Relaxed structures: R-3m PdCoO2(0001) on P3121 GeO2(01-11)

5 cells of PdCoO2(0001) on 1 of GeO2(01-11), with [10-10] along [2-1-10]; the film is strained by +1.0% and +0.5% in the plane and −0.1% along its normal. The learned potential PET-MAD placed the film on the substrate, for up to three pairs of terminations. DFT then relaxed up to 6 Å on each side of the interface, with the rest of the substrate held and the rest of the film rigid, and the same atoms of each slab alone.

The interface (10 Co, 18 Ge, 56 O and 10 Pd atoms), relaxed in r2SCAN+rVV10:
94
Lattice="4.9275 0 0 2.4637 7.081 0 0 0 44.8" pbc="T T F"
O 1.922 3.822 6.602
Ge 1.347 3.501 8.118
O 4.547 3.68 8.473
O 1.713 1.775 8.661
O 2.029 4.395 9.536
Ge 3.739 4.542 9.715
Ge 1.084 0.762 9.837
O 4.21 6.26 9.846
O 4.343 1.021 10.252
O 4.205 3.881 11.299
Ge 3.634 0.478 11.739
O 1.928 1.11 11.705
O 6.314 5.869 11.878
Ge 5.172 4.695 12.477
O 4.369 1.251 13.114
Ge 1.1 1.782 13.221
O 1.296 3.524 13.23
O 4.19 5.61 13.593
O 1.726 1.236 14.755
O 3.76 3.322 15.118
Ge 3.564 5.064 15.127
O 6.833 5.595 15.234
Ge 2.727 2.137 15.877
O 4.369 5.761 16.519
O 3.76 0.952 16.635
Ge 6.027 6.292 16.626
O 1.726 3.039 16.998
O 6.654 5.745 18.16
O 1.296 0.75 18.523
Ge 1.1 2.492 18.532
O 4.369 3.023 18.639
Ge 2.727 6.647 19.282
O 1.905 3.189 19.924
Ge 3.564 3.72 20.032
O 3.76 5.462 20.041
O 4.19 0.467 20.404
O 4.19 3.173 21.566
O 6.223 5.26 21.929
Ge 6.027 7.001 21.938
O 1.905 0.451 22.045
Ge 5.24 4.039 22.737
O 4.33 0.787 23.244
Ge 1.097 1.112 23.432
O 1.388 2.837 23.419
O 4.377 4.667 24.17
O 1.911 5.355 24.447
O 1.794 0.443 24.864
Ge 2.927 4.257 25.422
Ge 5.487 5.536 25.617
O 3.465 2.599 25.764
Ge 2.361 1.29 26.378
O 6.325 4.167 26.506
O 3.904 5.34 26.486
O 6.092 7.016 26.491
Pd 3.886 2.683 28.445
Pd 1.447 1.284 28.498
Pd 6.311 4.083 28.529
Pd 3.819 5.465 28.531
Pd 6.28 6.911 28.536
O 1.334 1.237 30.538
O 3.822 2.647 30.504
O 6.284 4.061 30.51
O 3.811 5.488 30.509
O 6.29 6.905 30.517
Co 4.639 1.238 31.473
Co 2.174 2.649 31.464
Co 4.639 4.066 31.456
Co 2.175 5.483 31.463
Co 4.634 6.902 31.467
O 2.992 1.235 32.417
O 5.461 2.658 32.417
O 3.001 4.068 32.41
O 5.461 5.482 32.411
O 2.997 6.897 32.419
Pd 2.996 1.234 34.415
Pd 5.46 2.651 34.415
Pd 2.996 4.067 34.415
Pd 5.46 5.483 34.415
Pd 2.996 6.899 34.415
O 2.995 1.233 36.379
O 5.459 2.649 36.379
O 2.995 4.065 36.379
O 5.459 5.482 36.379
O 2.995 6.898 36.379
Co 1.355 1.232 37.355
Co 3.819 2.648 37.355
Co 6.283 4.064 37.355
Co 3.819 5.48 37.355
Co 6.283 6.896 37.355
O 4.641 1.231 38.212
O 2.177 2.647 38.212
O 4.641 4.063 38.212
O 2.177 5.479 38.212
O 4.641 6.895 38.212

The strained slab of R-3m PdCoO2(0001) alone (10 Co, 20 O and 10 Pd atoms), relaxed in r2SCAN+rVV10:
40
Lattice="4.9275 0 0 2.4637 7.081 0 0 0 23.04" pbc="T T F"
Pd 1.351 1.24 6.649
Pd 3.815 2.657 6.649
Pd 6.279 4.073 6.649
Pd 3.815 5.489 6.649
Pd 6.279 6.905 6.649
O 1.346 1.233 8.686
O 3.81 2.65 8.686
O 6.274 4.066 8.685
O 3.81 5.482 8.686
O 6.274 6.898 8.685
Co 4.632 1.233 9.634
Co 2.169 2.649 9.634
Co 4.633 4.065 9.634
Co 2.169 5.482 9.634
Co 4.633 6.898 9.634
O 2.992 1.233 10.588
O 5.456 2.649 10.588
O 2.992 4.065 10.588
O 5.456 5.481 10.588
O 2.993 6.898 10.588
Pd 2.993 1.232 12.589
Pd 5.456 2.648 12.589
Pd 2.993 4.064 12.589
Pd 5.456 5.48 12.589
Pd 2.993 6.896 12.589
O 2.992 1.23 14.553
O 5.456 2.646 14.553
O 2.992 4.063 14.553
O 5.456 5.479 14.553
O 2.992 6.895 14.553
Co 1.352 1.229 15.53
Co 3.815 2.645 15.53
Co 6.279 4.061 15.53
Co 3.815 5.477 15.53
Co 6.279 6.893 15.53
O 4.638 1.228 16.386
O 2.174 2.644 16.386
O 4.638 4.06 16.386
O 2.174 5.476 16.386
O 4.638 6.893 16.386
